Relaxed structures from a DFT study of the etch step (*O)3Si(OH) + HF(g) + MeOH(g) → (*O)3SiF + CH3OH(g) + H2O(g) (HF replacing OH, with MeOH as the proton's relay) on amorphous SiO2 with 4.1 OH per nm²

They can include metastable forms and reference structures, such as a clean host or a free molecule. Learned potentials proposed many of the starting structures, and made any amorphous part.

A slab (CFH17O61Si29), relaxed in r2SCAN+rVV10 with the first 34 atoms held:
109
Lattice="12.0481 0 0 -0.1842 12.0409 0 0 0 27.5" pbc="T T F"
H 6.495 8.504 6
H 1.397 2.37 6.221
H 5.891 4.253 6.189
H 11.44 11.547 6.235
O 0.269 11.591 6.618
O 0.771 2.226 6.933
O 8.161 3.645 7.092
H 10.633 4.226 7.212
Si 6.606 3.958 7.436
Si 6.571 8.685 7.449
Si 0.771 0.764 7.654
O 7.192 10.182 7.743
H 2.94 4.14 7.884
Si 9.444 3.98 8.027
O 5.941 2.668 8.148
O 7.549 7.546 8.092
O 5.076 8.57 8.086
O 2.237 0.405 8.21
O 6.488 5.182 8.481
O 9.145 0.083 8.704
O 11.695 0.874 8.784
O 9.067 5.368 8.81
O 3.884 10.753 8.875
O 9.703 2.679 8.951
Si 7.654 6.183 8.968
Si 7.948 10.878 9
Si 3.326 0.06 9.347
Si 10.2 1.178 9.301
Si 4.285 9.267 9.312
O 8.806 9.659 9.647
O 2.968 8.441 9.835
O 6.863 11.426 10.101
O 5.329 9.28 10.562
O 2.308 11.819 10.685
Si 3.028 4.299 9.327
O 3.033 5.895 9.452
O 4.469 1.165 9.661
Si 5.372 2.511 9.671
O 4.39 3.744 9.993
O 1.815 3.605 10.155
O 7.317 6.415 10.535
Si 2.856 7.018 10.569
O 6.529 2.615 10.815
O 10.362 1.102 10.9
Si 9.198 9.468 11.215
O 1.409 6.751 11.263
O 11.73 3.293 11.539
O 10.684 9.99 11.503
O 4.13 7.032 11.584
Si 1.292 3.305 11.655
O 9.003 7.952 11.704
Si 7.114 11.49 11.706
O 9.044 3.186 11.762
Si 10.453 2.371 11.911
Si 4.965 8.404 11.913
O 7.981 0.859 12.032
Si 7.619 2.43 12.009
Si 7.658 7.078 11.965
Si 2.005 0.274 12.142
O 8.176 10.352 12.1
O 1.949 1.918 12.225
O 0.331 11.781 12.371
O 6.409 7.995 12.487
O 1.715 4.559 12.66
Si 1.174 6.126 12.744
O 5.872 11.335 12.73
O 3.975 9.267 12.848
Si 11.418 10.573 12.82
O 7.939 6.044 13.166
O 2.765 11.63 13.272
O 10.735 1.845 13.396
O 11.723 6.11 13.358
O 0.23 9.317 13.369
O 7.146 2.754 13.522
O 1.967 7.18 13.697
O 10.351 11.228 13.868
Si 3.376 10.279 13.96
H 2.597 3.925 14.189
Si 1.171 8.454 14.374
Si 5.969 11.284 14.383
Si 10.355 0.705 14.486
H 8.045 10.454 14.592
H 4.705 3.14 14.708
Si 8.251 6.463 14.724
O 9.714 7.194 14.728
O 8.799 0.974 14.839
H 3.548 1.777 14.756
Si 7.426 1.86 14.886
Si 11.195 6.583 14.855
O 2.291 9.494 14.88
O 7.139 10.263 14.865
O 4.577 10.7 14.935
O 6.265 0.735 14.956
O 2.749 3.683 15.117
H 7.052 8.344 15.142
C 3.831 2.728 15.208
O 7.117 7.401 15.354
O 0.16 7.738 15.42
H 1.568 3.364 15.636
O 8.371 5.112 15.622
O 11.343 0.797 15.744
H 11.77 1.644 15.945
H 11.73 4.593 15.92
H 9.286 4.966 15.932
O 11.078 5.32 15.854
F 0.6 3.211 15.987
H 7.567 3.718 16.071
O 7.287 2.786 16.175
H 4.051 2.592 16.262

A slab (CFH17O61Si29), relaxed in r2SCAN+rVV10 with the first 34 atoms held:
109
Lattice="12.0481 0 0 -0.1842 12.0409 0 0 0 27.5" pbc="T T F"
H 6.495 8.504 6
H 1.397 2.37 6.221
H 5.891 4.253 6.189
H 11.44 11.547 6.235
O 0.269 11.591 6.618
O 0.771 2.226 6.933
O 8.161 3.645 7.092
H 10.633 4.226 7.212
Si 6.606 3.958 7.436
Si 6.571 8.685 7.449
Si 0.771 0.764 7.654
O 7.192 10.182 7.743
H 2.94 4.14 7.884
Si 9.444 3.98 8.027
O 5.941 2.668 8.148
O 7.549 7.546 8.092
O 5.076 8.57 8.086
O 2.237 0.405 8.21
O 6.488 5.182 8.481
O 9.145 0.083 8.704
O 11.695 0.874 8.784
O 9.067 5.368 8.81
O 3.884 10.753 8.875
O 9.703 2.679 8.951
Si 7.654 6.183 8.968
Si 7.948 10.878 9
Si 3.326 0.06 9.347
Si 10.2 1.178 9.301
Si 4.285 9.267 9.312
O 8.806 9.659 9.647
O 2.968 8.441 9.835
O 6.863 11.426 10.101
O 5.329 9.28 10.562
O 2.308 11.819 10.685
Si 3.016 4.296 9.333
O 2.998 5.891 9.476
O 4.471 1.166 9.662
Si 5.367 2.516 9.67
O 4.391 3.753 9.986
O 1.817 3.581 10.159
O 7.314 6.413 10.535
Si 2.842 7.025 10.586
O 6.53 2.622 10.816
O 10.358 1.092 10.9
Si 9.203 9.464 11.21
O 1.406 6.789 11.309
O 10.7 9.962 11.479
O 11.738 3.279 11.551
O 4.129 7.038 11.587
Si 1.306 3.307 11.674
O 8.999 7.951 11.704
Si 7.12 11.492 11.704
O 9.058 3.184 11.758
Si 10.464 2.36 11.91
Si 4.961 8.408 11.915
O 7.982 0.863 12.035
Si 7.629 2.437 11.997
Si 7.65 7.083 11.96
Si 2.01 0.276 12.143
O 8.189 10.36 12.098
O 1.946 1.909 12.225
O 0.337 11.767 12.364
O 6.411 8.007 12.484
O 1.706 4.565 12.651
O 5.881 11.35 12.736
Si 1.187 6.111 12.777
Si 11.445 10.54 12.791
O 3.988 9.272 12.864
O 7.924 6.058 13.173
O 0.264 9.293 13.342
O 2.768 11.625 13.27
O 10.727 1.816 13.397
O 11.732 6.106 13.405
O 7.186 2.759 13.526
O 1.98 7.16 13.745
O 10.36 11.176 13.836
Si 3.379 10.288 13.968
Si 1.189 8.45 14.381
Si 5.968 11.302 14.386
Si 10.377 0.644 14.458
H 8.031 10.427 14.507
Si 8.23 6.519 14.717
O 9.701 7.233 14.712
O 8.825 0.921 14.849
Si 7.475 1.838 14.851
Si 11.184 6.622 14.87
O 2.299 9.5 14.892
O 7.146 10.282 14.864
O 4.581 10.72 14.944
O 6.291 0.751 14.976
H 7.039 8.412 15.115
O 7.108 7.471 15.341
O 0.151 7.774 15.433
O 8.331 5.183 15.65
O 11.369 0.686 15.717
O 10.992 5.411 15.924
H 7.616 3.768 15.951
H 9.252 5.073 15.966
H 11.598 1.546 16.114
O 7.499 2.801 16.149
H 11.553 4.654 16.159
F 11.596 3.054 16.909
H 8.745 2.637 17.282
H 10.666 2.882 17.366
H 9.673 0.512 17.838
O 9.501 2.596 17.92
C 9.492 1.307 18.562
H 8.533 1.161 19.057
H 10.287 1.314 19.303

A slab (CFH17O61Si29), relaxed in r2SCAN+rVV10 with the first 34 atoms held:
109
Lattice="12.0481 0 0 -0.1842 12.0409 0 0 0 27.5" pbc="T T F"
H 6.495 8.504 6
H 1.397 2.37 6.221
H 5.891 4.253 6.189
H 11.44 11.547 6.235
O 0.269 11.591 6.618
O 0.771 2.226 6.933
O 8.161 3.645 7.092
H 10.633 4.226 7.212
Si 6.606 3.958 7.436
Si 6.571 8.685 7.449
Si 0.771 0.764 7.654
O 7.192 10.182 7.743
H 2.94 4.14 7.884
Si 9.444 3.98 8.027
O 5.941 2.668 8.148
O 7.549 7.546 8.092
O 5.076 8.57 8.086
O 2.237 0.405 8.21
O 6.488 5.182 8.481
O 9.145 0.083 8.704
O 11.695 0.874 8.784
O 9.067 5.368 8.81
O 3.884 10.753 8.875
O 9.703 2.679 8.951
Si 7.654 6.183 8.968
Si 7.948 10.878 9
Si 3.326 0.06 9.347
Si 10.2 1.178 9.301
Si 4.285 9.267 9.312
O 8.806 9.659 9.647
O 2.968 8.441 9.835
O 6.863 11.426 10.101
O 5.329 9.28 10.562
O 2.308 11.819 10.685
Si 3.016 4.296 9.333
O 3.001 5.891 9.474
O 4.471 1.166 9.662
Si 5.367 2.516 9.67
O 4.39 3.752 9.986
O 1.815 3.583 10.159
O 7.313 6.414 10.535
Si 2.844 7.024 10.584
O 6.53 2.622 10.815
O 10.357 1.091 10.9
Si 9.204 9.465 11.21
O 1.407 6.788 11.305
O 10.7 9.962 11.481
O 11.737 3.277 11.551
O 4.13 7.037 11.586
Si 1.305 3.306 11.674
O 8.999 7.952 11.703
Si 7.119 11.49 11.705
O 9.057 3.182 11.761
Si 10.463 2.357 11.913
Si 4.96 8.408 11.914
O 7.98 0.862 12.035
Si 7.628 2.435 11.998
Si 7.65 7.086 11.958
Si 2.01 0.276 12.143
O 8.189 10.359 12.098
O 1.946 1.908 12.224
O 0.337 11.766 12.364
O 6.41 8.008 12.485
O 1.703 4.564 12.651
O 5.881 11.345 12.738
Si 1.187 6.111 12.772
Si 11.443 10.541 12.794
O 3.984 9.27 12.862
O 7.924 6.062 13.173
O 0.259 9.292 13.345
O 2.768 11.625 13.27
O 10.727 1.814 13.4
O 11.729 6.11 13.395
O 7.183 2.757 13.527
O 1.978 7.16 13.741
O 10.36 11.179 13.839
Si 3.378 10.287 13.967
Si 1.188 8.449 14.38
Si 5.968 11.298 14.389
Si 10.379 0.645 14.466
H 8.039 10.447 14.559
Si 8.229 6.523 14.715
O 9.701 7.234 14.714
O 8.823 0.922 14.847
Si 7.473 1.833 14.852
Si 11.184 6.622 14.861
O 2.298 9.498 14.891
O 7.142 10.277 14.871
O 4.58 10.715 14.944
O 6.288 0.748 14.976
H 7.035 8.41 15.127
O 7.107 7.468 15.35
O 0.152 7.768 15.433
O 8.334 5.185 15.648
O 11.37 0.684 15.721
H 7.601 3.77 15.922
H 9.27 5.041 15.904
O 10.995 5.399 15.907
O 7.492 2.809 16.144
H 11.564 4.64 16.119
H 11.582 1.53 16.151
F 11.627 3.073 16.907
H 8.762 2.76 17.275
H 10.691 3.002 17.368
O 9.492 2.902 17.925
H 9.495 4.95 18.356
C 9.154 4.006 18.785
H 8.074 4.037 18.922
H 9.643 3.838 19.741

A slab (CFH17O61Si29), relaxed in r2SCAN+rVV10 with the first 34 atoms held:
109
Lattice="12.0481 0 0 -0.1842 12.0409 0 0 0 27.5" pbc="T T F"
H 6.495 8.504 6
H 1.397 2.37 6.221
H 5.891 4.253 6.189
H 11.44 11.547 6.235
O 0.269 11.591 6.618
O 0.771 2.226 6.933
O 8.161 3.645 7.092
H 10.633 4.226 7.212
Si 6.606 3.958 7.436
Si 6.571 8.685 7.449
Si 0.771 0.764 7.654
O 7.192 10.182 7.743
H 2.94 4.14 7.884
Si 9.444 3.98 8.027
O 5.941 2.668 8.148
O 7.549 7.546 8.092
O 5.076 8.57 8.086
O 2.237 0.405 8.21
O 6.488 5.182 8.481
O 9.145 0.083 8.704
O 11.695 0.874 8.784
O 9.067 5.368 8.81
O 3.884 10.753 8.875
O 9.703 2.679 8.951
Si 7.654 6.183 8.968
Si 7.948 10.878 9
Si 3.326 0.06 9.347
Si 10.2 1.178 9.301
Si 4.285 9.267 9.312
O 8.806 9.659 9.647
O 2.968 8.441 9.835
O 6.863 11.426 10.101
O 5.329 9.28 10.562
O 2.308 11.819 10.685
Si 3.028 4.299 9.327
O 3.031 5.895 9.453
O 4.469 1.166 9.661
Si 5.371 2.511 9.671
O 4.389 3.745 9.993
O 1.815 3.603 10.156
O 7.316 6.416 10.535
Si 2.856 7.019 10.569
O 6.527 2.616 10.816
O 10.363 1.102 10.9
Si 9.199 9.468 11.215
O 1.409 6.753 11.266
O 11.731 3.293 11.541
O 10.685 9.989 11.501
O 4.13 7.032 11.583
Si 1.293 3.305 11.656
O 9.003 7.951 11.703
Si 7.115 11.489 11.706
O 9.044 3.186 11.762
Si 10.453 2.371 11.911
Si 4.965 8.404 11.913
O 7.982 0.859 12.031
Si 7.619 2.43 12.009
Si 7.658 7.078 11.964
Si 2.006 0.274 12.142
O 8.177 10.352 12.099
O 1.951 1.918 12.226
O 0.332 11.78 12.372
O 6.41 7.995 12.486
O 1.717 4.559 12.661
Si 1.174 6.125 12.746
O 5.873 11.335 12.731
O 3.976 9.267 12.848
Si 11.42 10.571 12.819
O 7.939 6.044 13.165
O 2.768 11.631 13.271
O 10.736 1.843 13.396
O 11.724 6.108 13.362
O 0.233 9.316 13.366
O 7.147 2.753 13.521
O 1.968 7.178 13.7
O 10.352 11.225 13.867
Si 3.377 10.279 13.96
H 2.614 3.929 14.201
Si 1.172 8.454 14.374
Si 5.97 11.284 14.384
Si 10.357 0.703 14.484
H 8.047 10.461 14.61
H 3.621 1.845 14.722
Si 8.25 6.465 14.723
O 9.712 7.198 14.725
O 8.8 0.971 14.838
Si 7.429 1.859 14.885
Si 11.193 6.587 14.856
O 2.292 9.494 14.879
O 7.139 10.262 14.867
O 4.578 10.7 14.935
O 6.267 0.734 14.958
H 4.736 3.223 14.973
O 2.725 3.695 15.137
H 7.051 8.345 15.14
C 3.81 2.753 15.295
O 7.116 7.402 15.352
O 0.159 7.742 15.42
H 1.538 3.373 15.636
O 8.373 5.115 15.622
O 11.346 0.792 15.742
H 11.766 1.641 15.949
H 11.719 4.597 15.927
H 9.288 4.973 15.933
O 11.073 5.329 15.861
F 0.575 3.214 15.995
H 7.576 3.719 16.068
O 7.294 2.787 16.173
H 3.873 2.52 16.354

A slab (FH11O59Si29), relaxed in r2SCAN+rVV10 with the first 34 atoms held:
100
Lattice="12.0481 0 0 -0.1842 12.0409 0 0 0 27.5" pbc="T T F"
H 6.495 8.504 6
H 1.397 2.37 6.221
H 5.891 4.253 6.189
H 11.44 11.547 6.235
O 0.269 11.591 6.618
O 0.771 2.226 6.933
O 8.161 3.645 7.092
H 10.633 4.226 7.212
Si 6.606 3.958 7.436
Si 6.571 8.685 7.449
Si 0.771 0.764 7.654
O 7.192 10.182 7.743
H 2.94 4.14 7.884
Si 9.444 3.98 8.027
O 5.941 2.668 8.148
O 7.549 7.546 8.092
O 5.076 8.57 8.086
O 2.237 0.405 8.21
O 6.488 5.182 8.481
O 9.145 0.083 8.704
O 11.695 0.874 8.784
O 9.067 5.368 8.81
O 3.884 10.753 8.875
O 9.703 2.679 8.951
Si 7.654 6.183 8.968
Si 7.948 10.878 9
Si 3.326 0.06 9.347
Si 10.2 1.178 9.301
Si 4.285 9.267 9.312
O 8.806 9.659 9.647
O 2.968 8.441 9.835
O 6.863 11.426 10.101
O 5.329 9.28 10.562
O 2.308 11.819 10.685
Si 3.016 4.295 9.33
O 3.009 5.891 9.457
O 4.472 1.165 9.661
Si 5.367 2.515 9.672
O 4.388 3.749 9.987
O 1.811 3.588 10.154
O 7.314 6.437 10.526
Si 2.852 7.018 10.572
O 6.52 2.617 10.829
O 10.334 1.092 10.904
Si 9.203 9.473 11.211
O 1.409 6.78 11.279
O 11.728 3.268 11.538
O 10.686 10.006 11.487
O 4.141 7.023 11.569
Si 1.297 3.305 11.667
O 9.008 7.964 11.715
Si 7.101 11.479 11.704
O 9.032 3.169 11.793
Si 10.45 2.361 11.915
Si 4.964 8.395 11.91
Si 7.599 2.431 12.031
Si 7.661 7.085 11.958
Si 2.012 0.278 12.143
O 7.939 0.852 12.074
O 8.188 10.363 12.104
O 1.952 1.912 12.219
O 0.332 11.79 12.371
O 6.412 7.997 12.493
O 1.688 4.563 12.646
Si 1.168 6.112 12.743
O 5.855 11.274 12.712
O 3.958 9.241 12.847
Si 11.431 10.573 12.803
O 7.96 6.018 13.114
O 11.706 6.122 13.345
O 0.235 9.313 13.341
O 2.762 11.61 13.269
O 10.737 1.824 13.402
O 7.132 2.745 13.558
O 1.951 7.161 13.721
O 10.367 11.215 13.877
Si 3.357 10.257 13.956
H 7.977 10.277 14.349
Si 1.15 8.441 14.364
Si 5.954 11.218 14.361
Si 10.348 0.694 14.477
Si 8.236 6.302 14.701
O 9.692 7.039 14.821
O 7.145 10.215 14.835
O 6.258 0.675 14.92
O 8.805 0.977 14.874
Si 7.407 1.797 14.857
Si 11.211 6.529 14.869
O 2.265 9.486 14.882
O 4.567 10.652 14.937
H 7.092 8.189 15.237
O 8.262 4.834 15.352
O 7.123 7.236 15.396
O 0.111 7.763 15.406
O 11.337 0.919 15.735
H 0 4.682 15.873
O 11.288 5.265 15.873
F 7.277 2.603 16.196
H 8.31 4.725 16.302
H 11.361 0.268 16.437

A slab (FH11O59Si29), relaxed in r2SCAN+rVV10 with the first 34 atoms held:
100
Lattice="12.0481 0 0 -0.1842 12.0409 0 0 0 27.5" pbc="T T F"
H 6.495 8.504 6
H 1.397 2.37 6.221
H 5.891 4.253 6.189
H 11.44 11.547 6.235
O 0.269 11.591 6.618
O 0.771 2.226 6.933
O 8.161 3.645 7.092
H 10.633 4.226 7.212
Si 6.606 3.958 7.436
Si 6.571 8.685 7.449
Si 0.771 0.764 7.654
O 7.192 10.182 7.743
H 2.94 4.14 7.884
Si 9.444 3.98 8.027
O 5.941 2.668 8.148
O 7.549 7.546 8.092
O 5.076 8.57 8.086
O 2.237 0.405 8.21
O 6.488 5.182 8.481
O 9.145 0.083 8.704
O 11.695 0.874 8.784
O 9.067 5.368 8.81
O 3.884 10.753 8.875
O 9.703 2.679 8.951
Si 7.654 6.183 8.968
Si 7.948 10.878 9
Si 3.326 0.06 9.347
Si 10.2 1.178 9.301
Si 4.285 9.267 9.312
O 8.806 9.659 9.647
O 2.968 8.441 9.835
O 6.863 11.426 10.101
O 5.329 9.28 10.562
O 2.308 11.819 10.685
Si 3.014 4.294 9.33
O 3.002 5.89 9.462
O 4.471 1.165 9.662
Si 5.367 2.516 9.672
O 4.386 3.75 9.987
O 1.809 3.584 10.154
O 7.306 6.442 10.522
Si 2.851 7.02 10.575
O 6.522 2.62 10.827
O 10.339 1.095 10.904
Si 9.203 9.471 11.211
O 1.411 6.787 11.292
O 11.729 3.275 11.544
O 10.688 9.999 11.489
O 4.141 7.024 11.571
Si 1.298 3.306 11.668
O 9.003 7.961 11.715
Si 7.104 11.479 11.704
O 9.034 3.169 11.795
Si 10.452 2.363 11.917
Si 4.965 8.397 11.911
Si 7.599 2.433 12.031
Si 7.656 7.082 11.956
Si 2.014 0.279 12.143
O 7.938 0.854 12.073
O 8.192 10.365 12.102
O 1.948 1.911 12.219
O 0.337 11.781 12.378
O 6.41 7.994 12.5
O 1.701 4.563 12.644
O 5.861 11.27 12.716
Si 1.183 6.11 12.755
O 3.957 9.243 12.845
Si 11.429 10.569 12.805
O 7.953 5.996 13.095
O 0.23 9.306 13.346
O 2.77 11.618 13.267
O 10.746 1.822 13.401
O 11.727 6.112 13.373
O 7.125 2.748 13.554
O 1.965 7.165 13.729
O 10.366 11.215 13.878
Si 3.365 10.266 13.953
Si 1.163 8.449 14.364
H 7.993 10.274 14.404
Si 5.964 11.213 14.365
Si 10.348 0.697 14.477
Si 8.282 6.25 14.676
O 9.697 7.075 14.777
O 7.141 10.201 14.849
O 6.266 0.672 14.918
O 8.807 0.988 14.873
Si 7.404 1.805 14.858
Si 11.212 6.564 14.872
O 2.269 9.499 14.88
O 4.573 10.652 14.938
H 7.041 8.049 15.235
O 8.459 4.784 15.314
O 7.13 7.103 15.41
O 0.131 7.772 15.419
O 11.335 0.915 15.739
O 11.226 5.317 15.915
H 9.111 4.69 16.015
H -0.004 4.864 16.121
F 7.27 2.616 16.188
H 11.349 0.26 16.438
